Relaxed point defects in Sc4Ti3O12 (P-1)

Each is one defect in a periodic cell, named by the atoms that it adds and removes. Nearby atoms may have rearranged, and its site needn't be the most stable one. Unless it was free, the lattice is the bulk crystal's, which may come from another functional.

One interstitial H atom (HO72Sc24Ti18, charge +1), loosely relaxed in r2SCAN:
115
Lattice="-6.7782 5.9592 0.0041 2.0635 2.3212 -11.6603 -10.8442 -5.9591 0.0344" pbc="T T T"
O -9.441 -2.69 -11.229
O -7.405 -1.21 -11.183
O -10.348 3.248 -11.197
O -4.472 3.267 -11.165
O -8.321 4.762 -11.186
O -2.448 4.764 -11.194
Sc -6.369 4.03 -11.011
Sc -0.49 4.021 -11.03
Sc -12.226 4.058 -11.013
Ti -5.379 7.164 -10.657
Ti -10.303 1.189 -10.622
Ti -4.494 1.224 -10.587
O -12.278 1.545 -10.538
O -6.397 1.586 -10.517
O -0.501 1.605 -10.528
O -10.119 -0.496 -9.766
O -4.246 -0.482 -9.774
O -5.174 5.482 -9.78
Sc -8.346 -1.786 -9.492
Sc -9.25 4.186 -9.489
Sc -3.395 4.194 -9.495
O -14.966 2.008 -9.35
O -9.1 1.998 -9.293
O -3.244 2.023 -9.249
O -6.165 -2.315 -9.038
O -7.088 3.669 -9.032
O -1.22 3.69 -9.041
Ti -13.089 1.686 -8.819
Ti -7.256 1.786 -8.613
Ti -1.38 1.801 -8.62
O -7.59 -0.193 -8.192
O -13.496 -0.13 -8.178
O -8.49 5.785 -8.216
O -11.393 1.334 -8.116
O -5.515 1.339 -8.127
O 0.356 1.362 -8.101
Sc -5.269 -0.714 -7.95
Sc -11.137 -0.721 -7.907
Sc -6.196 5.261 -7.943
O -10.278 4.038 -7.663
O -4.415 4.057 -7.663
O -9.366 -1.925 -7.632
H -6.779 -2.782 -7.17
O -1.996 2.122 -6.851
O -13.752 2.246 -6.914
Sc -10.001 2.188 -6.889
Sc -4.103 2.191 -6.928
Sc -9.151 -3.766 -6.813
O -7.891 2.104 -6.847
Ti -9.169 5.232 -6.457
Ti -14.158 -0.735 -6.406
Ti -8.268 -0.712 -6.424
O -9.921 0.163 -6.257
O -4.046 0.164 -6.306
O -4.939 6.142 -6.273
O -12.18 -1.282 -6.21
O -6.285 -1.343 -6.249
O -7.195 4.671 -6.235
O -5.659 2.156 -5.363
O -9.293 3.613 -5.38
O -3.416 3.621 -5.381
O -10.64 -3.802 -5.296
O -8.358 -2.358 -5.327
O -11.541 2.167 -5.302
Ti -7.307 3.045 -5.178
Ti -1.447 3.047 -5.169
Ti -6.381 -2.929 -4.991
Sc -5.571 0.129 -4.78
O -7.677 0.203 -4.756
O -1.84 0.207 -4.778
O -13.576 0.313 -4.783
Sc -11.471 0.136 -4.694
Sc -6.511 6.088 -4.694
O -6.194 4.226 -3.962
O -11.179 -1.723 -3.938
O -5.313 -1.713 -3.928
Sc -10.248 3.032 -3.652
Sc -4.436 3.013 -3.696
Sc -9.406 -2.909 -3.641
O -15.92 0.995 -3.492
O -10.045 0.978 -3.509
O -4.193 0.956 -3.545
O -7.992 2.507 -3.408
O -2.126 2.5 -3.409
O -7.065 -3.446 -3.29
Ti -14.206 0.532 -2.955
Ti -8.316 0.533 -2.983
Ti -2.461 0.54 -3.013
O -14.372 -1.345 -2.587
O -8.495 -1.338 -2.555
O -9.397 4.617 -2.562
O -0.578 0.309 -2.388
O -12.329 0.297 -2.326
O -6.482 0.331 -2.271
Sc -12.2 -1.876 -2.103
Sc -6.313 -1.825 -2.064
Sc -7.238 4.094 -2.137
O -5.439 2.803 -1.85
O -10.428 -3.149 -1.818
O -11.32 2.818 -1.829
O -15.058 0.737 -1.075
O -9.218 0.745 -1.082
O -3.344 0.746 -1.104
Ti -10.198 -4.854 -0.993
Ti -11.108 1.132 -0.989
Ti -5.24 1.122 -0.962
Sc -15.11 -1.734 -0.632
Sc -9.219 -1.705 -0.584
Sc -3.347 -1.692 -0.587
O -6.145 5.02 -0.459
O -13.151 -2.435 -0.411
O -7.269 -2.412 -0.396
O -11.115 -0.957 -0.385
O -5.24 -0.932 -0.367
O -8.173 3.528 -0.425

One interstitial H atom (HO72Sc24Ti18, charge -1), loosely relaxed in r2SCAN:
115
Lattice="-6.7782 5.9592 0.0041 2.0635 2.3212 -11.6603 -10.8442 -5.9591 0.0344" pbc="T T T"
O -9.469 -2.682 -11.269
O -10.221 3.159 -11.275
O -7.29 -1.502 -11.218
O -4.453 3.295 -11.222
O -8.31 4.795 -11.225
O -2.418 4.793 -11.21
Sc -12.142 3.837 -10.978
Sc -0.51 4.02 -11.017
Sc -6.325 4.126 -11.036
Ti -10.008 1.142 -10.768
Ti -4.48 1.147 -10.651
H -8.512 0.29 -10.601
O -6.345 1.53 -10.554
Ti -5.369 7.234 -10.623
O -12.258 1.615 -10.472
O -0.522 1.63 -10.535
O -4.227 -0.536 -9.796
O -5.16 5.51 -9.792
O -10.302 -0.55 -9.719
Sc -8.459 -1.637 -9.546
Sc -9.228 4.171 -9.52
Sc -3.388 4.185 -9.515
O -3.262 1.976 -9.308
O -15.024 2.079 -9.277
O -9.163 2.029 -9.22
O -7.074 3.648 -9.091
O -6.115 -2.301 -8.988
O -1.28 3.651 -9.036
Ti -13.098 1.805 -8.681
Ti -1.402 1.774 -8.652
Ti -7.252 1.761 -8.626
O -13.503 -0.186 -8.195
O -7.623 -0.177 -8.225
O -8.486 5.755 -8.247
O -5.534 1.319 -8.104
O 0.335 1.341 -8.131
O -11.463 1.339 -7.978
Sc -6.202 5.244 -7.965
Sc -11.221 -0.703 -7.906
Sc -5.263 -0.736 -7.938
O -9.405 -1.897 -7.658
O -10.27 4.045 -7.67
O -4.436 4.02 -7.696
Sc -9.077 -3.755 -6.924
O -7.872 2.104 -6.87
O -2.015 2.076 -6.866
Sc -9.995 2.182 -6.902
Sc -4.121 2.175 -6.906
O -13.783 2.126 -6.827
Ti -9.174 5.226 -6.476
Ti -14.167 -0.734 -6.449
Ti -8.299 -0.722 -6.443
O -4.043 0.15 -6.289
O -7.199 4.658 -6.26
O -4.968 6.117 -6.315
O -12.185 -1.312 -6.204
O -6.31 -1.281 -6.245
O -9.93 0.17 -6.24
O -8.415 -2.329 -5.374
O -5.671 2.141 -5.362
O -9.291 3.608 -5.399
O -3.425 3.588 -5.409
O -10.622 -3.817 -5.338
O -11.541 2.157 -5.311
Ti -6.436 -2.925 -5.205
Ti -7.309 3.035 -5.179
Ti -1.423 3.02 -5.211
O -13.611 0.196 -4.791
O -7.727 0.209 -4.755
O -1.818 0.192 -4.791
Sc -11.498 0.144 -4.679
Sc -5.622 0.122 -4.717
Sc -6.489 6.086 -4.745
O -11.133 -1.731 -3.962
O -5.316 -1.721 -3.962
O -6.181 4.227 -3.984
Sc -9.374 -2.932 -3.652
Sc -4.422 3.025 -3.703
Sc -10.32 3.05 -3.698
O -4.17 0.978 -3.559
O -7.132 -3.458 -3.426
O -15.971 0.964 -3.447
O -10.098 0.987 -3.415
O -7.984 2.514 -3.434
O -2.072 2.478 -3.441
Ti -14.193 0.509 -2.994
Ti -8.323 0.52 -2.957
Ti -2.446 0.524 -3.039
O -14.335 -1.398 -2.592
O -9.422 4.613 -2.603
O -8.52 -1.338 -2.506
O -0.598 0.246 -2.363
O -12.362 0.337 -2.447
O -6.452 0.311 -2.368
Sc -12.184 -1.86 -2.183
Sc -7.228 4.068 -2.151
Sc -6.362 -1.881 -2.131
O -11.344 2.849 -1.867
O -5.459 2.805 -1.86
O -10.414 -3.216 -1.803
O -14.979 0.614 -1.122
O -3.354 0.732 -1.114
O -9.075 0.96 -1.136
Ti -10.989 1.157 -1.112
Ti -10.149 -4.941 -1.035
Ti -5.244 1.131 -1.007
O -10.967 -0.828 -0.721
Sc -15.02 -1.66 -0.564
Sc -3.355 -1.646 -0.628
Sc -9.246 -1.942 -0.473
O -7.247 -2.539 -0.428
O -13.033 -2.386 -0.418
O -5.275 -0.944 -0.434
O -8.174 3.618 -0.426
O -6.099 5.017 -0.409

One interstitial H atom (HO72Sc24Ti18, atomic moments summing to 0.7 μB), relaxed in r2SCAN:
115
Lattice="-6.7782 5.9592 0.0041 2.0635 2.3212 -11.6603 -10.8442 -5.9591 0.0344" pbc="T T T"
O -10.297 3.24 -11.262
O -9.435 -2.705 -11.211
O -7.369 -1.289 -11.206
O -4.45 3.27 -11.223
O -8.306 4.759 -11.225
O -2.422 4.77 -11.216
Sc -12.201 3.956 -11.013
Sc -6.343 4.047 -11.033
Sc -0.482 4.029 -11.031
Ti -10.277 1.223 -10.702
Ti -4.473 1.183 -10.645
O -6.363 1.564 -10.557
Ti -5.379 7.166 -10.644
O -12.205 1.598 -10.515
O -0.506 1.584 -10.545
H -8.491 0.306 -10.426
O -10.194 -0.513 -9.757
O -4.253 -0.511 -9.795
O -5.162 5.471 -9.797
Sc -8.353 -1.801 -9.489
Sc -9.248 4.183 -9.521
Sc -3.378 4.176 -9.521
O -14.994 2.007 -9.271
O -9.156 2.024 -9.279
O -3.249 1.991 -9.303
O -7.086 3.65 -9.072
O -1.228 3.653 -9.059
O -6.178 -2.306 -9.037
Ti -13.121 1.773 -8.603
Ti -7.255 1.769 -8.623
Ti -1.386 1.773 -8.648
O -13.48 -0.192 -8.213
O -7.604 -0.194 -8.226
O -8.498 5.761 -8.244
O -5.533 1.328 -8.117
O 0.343 1.331 -8.124
Sc -5.286 -0.733 -7.953
O -11.428 1.331 -8.03
Sc -6.195 5.233 -7.966
Sc -11.171 -0.72 -7.927
O -9.388 -1.924 -7.659
O -10.284 4.036 -7.676
O -4.418 4.026 -7.695
Sc -9.087 -3.78 -6.893
O -7.88 2.1 -6.871
O -2.009 2.092 -6.876
Sc -9.994 2.183 -6.894
Sc -4.114 2.176 -6.916
O -13.762 2.111 -6.843
Ti -14.154 -0.741 -6.452
Ti -9.18 5.226 -6.48
Ti -8.282 -0.73 -6.448
O -9.921 0.157 -6.258
O -4.047 0.153 -6.299
O -7.197 4.657 -6.261
O -4.955 6.108 -6.31
O -12.174 -1.302 -6.227
O -6.299 -1.291 -6.246
O -8.388 -2.348 -5.379
O -5.665 2.148 -5.364
O -9.286 3.607 -5.397
O -3.417 3.597 -5.411
O -10.628 -3.812 -5.343
O -11.533 2.154 -5.326
Ti -6.407 -2.914 -5.171
Ti -7.305 3.041 -5.182
Ti -1.428 3.032 -5.207
O -13.589 0.202 -4.78
O -7.712 0.207 -4.767
O -1.821 0.2 -4.794
Sc -6.49 6.084 -4.752
Sc -11.479 0.136 -4.696
Sc -5.603 0.128 -4.733
O -11.152 -1.73 -3.962
O -5.297 -1.722 -3.969
O -6.191 4.229 -3.98
Sc -9.384 -2.93 -3.672
Sc -10.293 3.041 -3.691
Sc -4.418 3.028 -3.704
O -15.94 0.975 -3.509
O -10.081 0.983 -3.452
O -4.174 0.975 -3.55
O -7.093 -3.454 -3.413
O -7.983 2.503 -3.421
O -2.096 2.493 -3.437
Ti -14.197 0.523 -3.009
Ti -8.315 0.535 -2.988
Ti -2.445 0.53 -3.039
O -14.36 -1.366 -2.576
O -8.5 -1.348 -2.559
O -9.397 4.612 -2.596
O -12.355 0.322 -2.395
O -6.457 0.311 -2.356
O -0.587 0.288 -2.358
Sc -12.195 -1.865 -2.159
Sc -6.331 -1.868 -2.136
Sc -7.221 4.085 -2.145
O -11.326 2.832 -1.861
O -5.443 2.804 -1.862
O -10.414 -3.179 -1.831
O -15.057 0.698 -1.101
O -3.33 0.731 -1.111
O -9.137 0.809 -1.112
Ti -11.043 1.134 -1.075
Ti -10.189 -4.883 -1.005
Ti -5.223 1.12 -1.008
Sc -9.21 -1.783 -0.591
Sc -15.067 -1.69 -0.584
Sc -3.344 -1.681 -0.625
O -11.078 -0.886 -0.553
O -7.253 -2.479 -0.439
O -13.093 -2.424 -0.428
O -5.25 -0.946 -0.428
O -8.166 3.551 -0.437
O -6.127 5.007 -0.425

One interstitial H atom (HO72Sc24Ti18, charge +1), loosely relaxed in HSE06:
115
Lattice="-6.7782 5.9592 0.0041 2.0635 2.3212 -11.6603 -10.8442 -5.9591 0.0344" pbc="T T T"
O -9.437 -2.688 -11.226
O -7.406 -1.208 -11.175
O -10.348 3.25 -11.191
O -4.465 3.266 -11.168
O -8.321 4.758 -11.179
O -2.447 4.756 -11.193
Sc -6.367 4.032 -11.023
Sc -0.489 4.024 -11.044
Sc -12.229 4.06 -11.021
Ti -5.374 7.155 -10.664
Ti -10.297 1.185 -10.628
Ti -4.483 1.215 -10.592
O -12.259 1.533 -10.529
O -6.37 1.576 -10.513
O -0.481 1.591 -10.528
O -10.128 -0.49 -9.767
O -4.261 -0.478 -9.769
O -5.181 5.487 -9.784
Sc -8.345 -1.79 -9.488
Sc -9.251 4.182 -9.483
Sc -3.393 4.188 -9.494
O -14.957 2 -9.36
O -9.1 1.993 -9.298
O -3.244 2.019 -9.253
O -1.214 3.679 -9.053
O -6.163 -2.332 -9.04
O -7.087 3.662 -9.042
Ti -13.078 1.678 -8.823
Ti -7.256 1.791 -8.6
Ti -1.382 1.803 -8.609
O -7.595 -0.199 -8.176
O -13.497 -0.137 -8.172
O -8.498 5.78 -8.2
O -11.415 1.328 -8.09
O -5.539 1.337 -8.095
O 0.333 1.355 -8.08
Sc -11.14 -0.727 -7.91
Sc -5.275 -0.716 -7.946
Sc -6.199 5.254 -7.946
O -10.276 4.038 -7.661
O -4.411 4.059 -7.664
O -9.364 -1.928 -7.634
H -6.791 -2.778 -7.181
O -7.896 2.121 -6.855
O -2.003 2.14 -6.861
O -13.758 2.249 -6.927
Sc -10.006 2.19 -6.883
Sc -4.111 2.195 -6.926
Sc -9.161 -3.765 -6.815
Ti -9.174 5.226 -6.455
Ti -14.161 -0.735 -6.408
Ti -8.273 -0.722 -6.423
O -9.911 0.16 -6.267
O -4.036 0.166 -6.309
O -4.929 6.143 -6.286
O -12.178 -1.276 -6.205
O -6.282 -1.33 -6.236
O -7.192 4.675 -6.226
O -5.67 2.162 -5.351
O -9.294 3.611 -5.386
O -3.418 3.623 -5.391
O -10.652 -3.799 -5.294
O -8.358 -2.364 -5.336
O -11.553 2.171 -5.289
Ti -7.302 3.055 -5.176
Ti -1.444 3.059 -5.173
Ti -6.368 -2.908 -4.988
Sc -5.569 0.137 -4.778
O -1.834 0.192 -4.77
O -13.571 0.286 -4.768
Sc -11.469 0.137 -4.695
O -7.674 0.189 -4.749
Sc -6.504 6.09 -4.693
O -6.197 4.23 -3.959
O -11.181 -1.722 -3.937
O -5.312 -1.707 -3.923
Sc -10.241 3.033 -3.65
Sc -4.431 3.023 -3.694
Sc -9.402 -2.902 -3.643
O -4.172 0.967 -3.569
O -15.898 1.004 -3.518
O -10.024 0.981 -3.535
O -7.987 2.512 -3.42
O -2.12 2.507 -3.427
O -7.055 -3.438 -3.309
Ti -14.208 0.528 -2.97
Ti -8.318 0.528 -2.997
Ti -2.462 0.534 -3.029
O -14.374 -1.334 -2.575
O -9.399 4.625 -2.556
O -8.498 -1.33 -2.545
O -0.58 0.314 -2.384
O -12.335 0.303 -2.314
O -6.486 0.329 -2.264
Sc -12.202 -1.872 -2.107
Sc -6.315 -1.824 -2.063
Sc -7.239 4.098 -2.14
O -10.418 -3.153 -1.818
O -11.308 2.808 -1.827
O -5.429 2.796 -1.85
O -15.083 0.75 -1.079
O -9.241 0.755 -1.086
O -3.362 0.751 -1.107
Ti -10.208 -4.845 -0.986
Ti -11.116 1.137 -0.978
Ti -5.243 1.124 -0.962
Sc -15.112 -1.737 -0.618
Sc -9.218 -1.708 -0.571
Sc -3.345 -1.7 -0.579
O -6.15 5.018 -0.46
O -13.151 -2.432 -0.415
O -7.268 -2.414 -0.398
O -11.118 -0.96 -0.384
O -5.242 -0.939 -0.369
O -8.172 3.528 -0.431

One interstitial H atom (HO72Sc24Ti18, atomic moments summing to 0.9 μB), loosely relaxed in HSE06:
115
Lattice="-6.7782 5.9592 0.0041 2.0635 2.3212 -11.6603 -10.8442 -5.9591 0.0344" pbc="T T T"
O -9.446 -2.689 -11.24
O -7.408 -1.22 -11.197
O -10.347 3.257 -11.186
O -8.32 4.763 -11.169
O -2.45 4.769 -11.188
O -4.461 3.271 -11.148
Sc -6.371 4.022 -11.003
Sc -0.49 4.035 -11.046
Sc -12.23 4.056 -11.025
Ti -5.37 7.155 -10.669
Ti -10.308 1.191 -10.62
Ti -4.478 1.217 -10.577
O -12.268 1.538 -10.553
O -6.364 1.583 -10.516
O -0.478 1.586 -10.526
O -10.14 -0.484 -9.783
O -4.257 -0.476 -9.765
O -5.186 5.487 -9.781
Sc -8.35 -1.784 -9.487
Sc -9.24 4.17 -9.474
Sc -3.388 4.192 -9.487
O -14.956 1.992 -9.385
O -9.099 1.996 -9.31
O -3.242 2.019 -9.244
O -6.157 -2.336 -9.055
O -1.223 3.676 -9.057
O -7.094 3.658 -9.037
Ti -13.079 1.683 -8.831
Ti -7.259 1.736 -8.601
Ti -1.37 1.809 -8.605
O -7.547 -0.183 -8.319
O -13.51 -0.13 -8.167
O -8.493 5.778 -8.195
O -11.41 1.342 -8.141
O -5.526 1.349 -8.088
O 0.332 1.352 -8.073
Sc -5.285 -0.713 -7.957
Sc -11.121 -0.726 -7.9
Sc -6.204 5.248 -7.949
O -9.391 -1.94 -7.691
O -10.271 4.035 -7.66
O -4.414 4.059 -7.665
H -6.803 -2.765 -7.17
O -2.001 2.139 -6.856
Sc -10.03 2.17 -6.869
Sc -4.103 2.198 -6.922
O -13.76 2.252 -6.947
Sc -9.157 -3.726 -6.813
O -7.91 2.043 -6.837
Ti -9.175 5.21 -6.465
Ti -14.17 -0.729 -6.409
Ti -8.225 -0.652 -6.413
O -10.02 0.181 -6.291
O -4.019 0.172 -6.32
O -4.936 6.148 -6.285
O -6.215 -1.363 -6.229
O -12.203 -1.294 -6.216
O -7.191 4.646 -6.232
O -5.667 2.156 -5.354
O -9.291 3.596 -5.384
O -3.43 3.626 -5.387
O -10.658 -3.796 -5.291
O -8.328 -2.407 -5.309
O -11.559 2.18 -5.281
Ti -7.307 3.034 -5.174
Ti -1.447 3.063 -5.173
Ti -6.386 -2.902 -4.983
Sc -5.544 0.118 -4.795
O -1.831 0.178 -4.772
O -13.566 0.297 -4.774
Sc -11.447 0.138 -4.741
O -7.62 0.196 -4.675
Sc -6.5 6.087 -4.704
O -6.199 4.225 -3.961
O -11.184 -1.715 -3.942
O -5.312 -1.706 -3.897
Sc -4.432 3.019 -3.693
Sc -9.395 -2.902 -3.648
O -4.171 0.962 -3.571
Sc -10.256 3.027 -3.649
O -15.9 0.999 -3.523
O -10.025 0.977 -3.525
O -7.988 2.518 -3.41
O -2.126 2.505 -3.428
O -7.05 -3.443 -3.273
Ti -14.2 0.541 -2.977
Ti -8.308 0.532 -2.985
Ti -2.459 0.53 -3.034
O -14.375 -1.332 -2.585
O -9.404 4.624 -2.555
O -8.5 -1.332 -2.529
O -0.584 0.313 -2.39
O -12.345 0.304 -2.288
O -6.492 0.333 -2.208
Sc -12.204 -1.865 -2.112
Sc -7.242 4.101 -2.142
Sc -6.316 -1.823 -2.048
O -10.428 -3.154 -1.824
O -11.304 2.809 -1.816
O -5.427 2.795 -1.85
O -15.084 0.746 -1.084
O -9.25 0.75 -1.063
O -3.366 0.751 -1.103
Ti -10.208 -4.838 -0.989
Ti -11.118 1.134 -0.974
Ti -5.246 1.127 -0.946
Sc -15.113 -1.73 -0.631
Sc -9.222 -1.708 -0.568
Sc -3.344 -1.705 -0.574
O -6.154 5.017 -0.472
O -13.16 -2.436 -0.43
O -7.269 -2.414 -0.387
O -11.124 -0.967 -0.377
O -8.172 3.52 -0.434
O -5.236 -0.943 -0.347

One interstitial H atom (HO72Sc24Ti18, charge -1), loosely relaxed in HSE06:
115
Lattice="-6.7782 5.9592 0.0041 2.0635 2.3212 -11.6603 -10.8442 -5.9591 0.0344" pbc="T T T"
O -9.465 -2.68 -11.265
O -10.225 3.165 -11.271
O -7.302 -1.483 -11.215
O -4.45 3.293 -11.22
O -8.31 4.788 -11.218
O -2.417 4.788 -11.207
Sc -12.155 3.838 -10.997
Sc -0.505 4.028 -11.025
Sc -6.327 4.124 -11.048
Ti -10.014 1.146 -10.758
Ti -4.471 1.133 -10.655
H -8.523 0.304 -10.589
Ti -5.365 7.226 -10.636
O -6.322 1.513 -10.544
O -12.265 1.616 -10.47
O -0.501 1.619 -10.53
O -4.238 -0.538 -9.798
O -5.169 5.515 -9.797
O -10.293 -0.546 -9.728
Sc -8.453 -1.657 -9.538
Sc -9.226 4.168 -9.516
Sc -3.383 4.178 -9.512
O -3.255 1.969 -9.315
O -15.025 2.071 -9.284
O -9.15 2.032 -9.223
O -7.07 3.642 -9.097
O -6.117 -2.303 -8.997
O -1.273 3.642 -9.047
Ti -13.093 1.813 -8.679
Ti -7.25 1.769 -8.606
Ti -1.397 1.779 -8.636
O -13.502 -0.192 -8.182
O -7.628 -0.182 -8.216
O -8.492 5.751 -8.228
O -5.552 1.317 -8.076
O 0.317 1.334 -8.105
O -11.476 1.335 -7.977
Sc -6.203 5.239 -7.966
Sc -11.217 -0.71 -7.919
Sc -5.268 -0.737 -7.943
O -9.398 -1.901 -7.659
O -10.269 4.044 -7.671
O -4.428 4.022 -7.696
Sc -9.079 -3.758 -6.922
O -7.875 2.119 -6.873
O -2.019 2.093 -6.871
Sc -9.998 2.182 -6.907
Sc -4.124 2.178 -6.902
O -13.783 2.145 -6.842
Ti -9.181 5.215 -6.473
Ti -3.323 5.222 -6.482
Ti -8.304 -0.729 -6.444
O -4.033 0.149 -6.297
O -9.918 0.17 -6.255
O -7.197 4.66 -6.253
O -4.956 6.114 -6.322
O -12.179 -1.307 -6.202
O -6.306 -1.277 -6.238
O -8.416 -2.33 -5.384
O -9.294 3.601 -5.406
O -3.427 3.588 -5.415
O -10.635 -3.814 -5.334
O -5.68 2.144 -5.348
O -11.55 2.157 -5.307
Ti -6.431 -2.921 -5.213
Ti -7.303 3.044 -5.177
Ti -1.419 3.031 -5.21
O -13.605 0.18 -4.782
O -1.814 0.173 -4.779
Sc -11.492 0.142 -4.682
Sc -5.616 0.121 -4.714
O -7.722 0.192 -4.747
Sc -6.483 6.086 -4.748
O -11.136 -1.73 -3.958
O -5.321 -1.723 -3.962
O -6.185 4.23 -3.981
Sc -9.369 -2.927 -3.657
Sc -10.319 3.05 -3.695
Sc -4.418 3.033 -3.697
O -4.151 0.984 -3.577
O -15.948 0.972 -3.483
O -2.068 2.484 -3.456
O -7.124 -3.452 -3.449
O -10.08 0.986 -3.444
O -7.981 2.517 -3.446
Ti -14.192 0.506 -3.006
Ti -8.329 0.512 -2.971
Ti -2.448 0.517 -3.049
O -14.337 -1.389 -2.578
O -9.426 4.618 -2.593
O -8.517 -1.334 -2.506
O -12.366 0.345 -2.441
O -6.461 0.315 -2.359
O -0.599 0.254 -2.357
Sc -12.185 -1.853 -2.181
Sc -7.23 4.078 -2.154
Sc -6.363 -1.88 -2.135
O -11.334 2.836 -1.865
O -5.452 2.797 -1.857
O -10.395 -3.221 -1.805
O -15.007 0.628 -1.133
O -3.373 0.738 -1.111
O -9.1 0.959 -1.142
Ti -11 1.157 -1.093
Ti -10.158 -4.93 -1.02
Ti -5.249 1.135 -0.999
O -10.977 -0.832 -0.709
Sc -3.355 -1.658 -0.614
Sc -9.245 -1.929 -0.476
Sc -15.027 -1.655 -0.546
O -7.25 -2.535 -0.435
O -13.034 -2.375 -0.415
O -5.278 -0.952 -0.437
O -8.172 3.614 -0.433
O -6.108 5.017 -0.413

One interstitial Mg atom (MgO72Sc24Ti18, charge +2), loosely relaxed in r2SCAN:
115
Lattice="-6.7782 5.9592 0.0041 2.0635 2.3212 -11.6603 -10.8442 -5.9591 0.0344" pbc="T T T"
Mg -9.228 -0.673 -11.614
O -9.328 -2.64 -11.356
O -4.462 3.274 -11.235
O -2.39 4.613 -11.2
O -8.311 4.757 -11.157
Sc -5.501 -1.737 -11.013
O -10.395 3.276 -11.049
Sc -0.527 3.729 -11.049
Sc -6.35 4.03 -10.969
O -7.391 -0.86 -10.946
Ti -5.298 7.149 -10.739
Ti -4.428 1.276 -10.577
O -12.312 1.434 -10.522
O -0.403 1.598 -10.546
O -6.339 1.741 -10.472
Ti -10.444 1.41 -10.217
O -10.066 -0.459 -9.833
O -5.126 5.502 -9.796
O -4.257 -0.426 -9.749
Sc -3.357 4.192 -9.481
Sc -8.194 -1.817 -9.367
O -14.943 1.981 -9.358
Sc -9.249 4.286 -9.427
O -3.212 2.051 -9.265
O -9.09 2.14 -9.097
O -6.14 -2.323 -9.043
O -1.167 3.64 -9.032
O -7.048 3.719 -8.983
Ti -13.17 1.726 -8.642
Ti -7.173 1.84 -8.573
Ti -1.342 1.779 -8.553
O -11.296 1.347 -8.289
O -13.421 -0.185 -8.202
O -8.499 5.812 -8.186
O -7.548 -0.175 -8.139
O -5.485 1.365 -8.079
Sc -11.115 -0.749 -7.971
O 0.374 1.355 -8.042
Sc -5.28 -0.713 -7.914
Sc -6.14 5.267 -7.906
O -4.383 4.072 -7.65
O -9.35 -1.944 -7.643
O -10.303 4.067 -7.632
O -13.755 2.067 -6.865
Sc -9.928 2.203 -6.931
Sc -4.093 2.206 -6.867
Sc -9.097 -3.78 -6.774
O -7.823 2.119 -6.814
O -1.983 2.117 -6.823
Ti -14.124 -0.705 -6.399
Ti -8.26 -0.743 -6.43
Ti -9.179 5.223 -6.419
O -9.905 0.173 -6.329
O -4.05 0.167 -6.272
O -12.137 -1.285 -6.238
O -6.283 -1.349 -6.226
O -7.181 4.675 -6.223
O -4.924 6.123 -6.211
O -11.528 2.14 -5.385
O -9.272 3.588 -5.374
O -3.39 3.651 -5.377
O -8.38 -2.369 -5.33
O -5.623 2.137 -5.335
O -10.612 -3.828 -5.237
Ti -6.394 -2.951 -5.167
Ti -7.271 3.037 -5.182
Ti -1.414 3.048 -5.174
Sc -11.422 0.124 -4.792
O -7.688 0.186 -4.779
O -1.854 0.183 -4.79
Sc -5.577 0.098 -4.747
O -13.541 0.236 -4.7
Sc -6.525 6.061 -4.667
O -5.294 -1.765 -3.951
O -6.148 4.195 -3.968
O -11.169 -1.713 -3.922
Sc -10.312 2.998 -3.691
Sc -4.396 3.015 -3.691
Sc -9.402 -2.907 -3.598
O -10.047 0.95 -3.558
O -4.19 0.936 -3.528
O -2.125 2.476 -3.462
O -7.098 -3.469 -3.365
O -7.952 2.45 -3.415
O -16.001 0.955 -3.273
Ti -8.33 0.525 -3.05
Ti -2.501 0.468 -3.03
Ti -14.122 0.577 -2.919
O -8.51 -1.336 -2.57
O -9.403 4.545 -2.616
O -14.376 -1.333 -2.525
O -0.583 0.162 -2.509
O -6.467 0.254 -2.324
Sc -12.323 -1.843 -2.196
O -12.35 0.32 -2.208
Sc -7.206 3.977 -2.173
Sc -6.322 -1.888 -2.118
O -5.417 2.728 -1.854
O -11.329 2.764 -1.801
O -10.452 -3.2 -1.735
Ti -10.071 -5.07 -1.359
O -3.341 0.559 -1.13
O -9.275 0.705 -1.052
O -14.978 0.872 -1.047
Ti -5.251 1.029 -1.017
Ti -11.153 1.121 -0.862
O -13.129 -2.804 -0.623
Sc -15.017 -1.924 -0.557
Sc -3.324 -1.719 -0.633
Sc -9.149 -1.428 -0.552
O -6.053 4.988 -0.553
O -7.286 -2.31 -0.398
O -5.215 -0.971 -0.357
O -8.14 3.511 -0.441
O -11.195 -1.024 -0.207
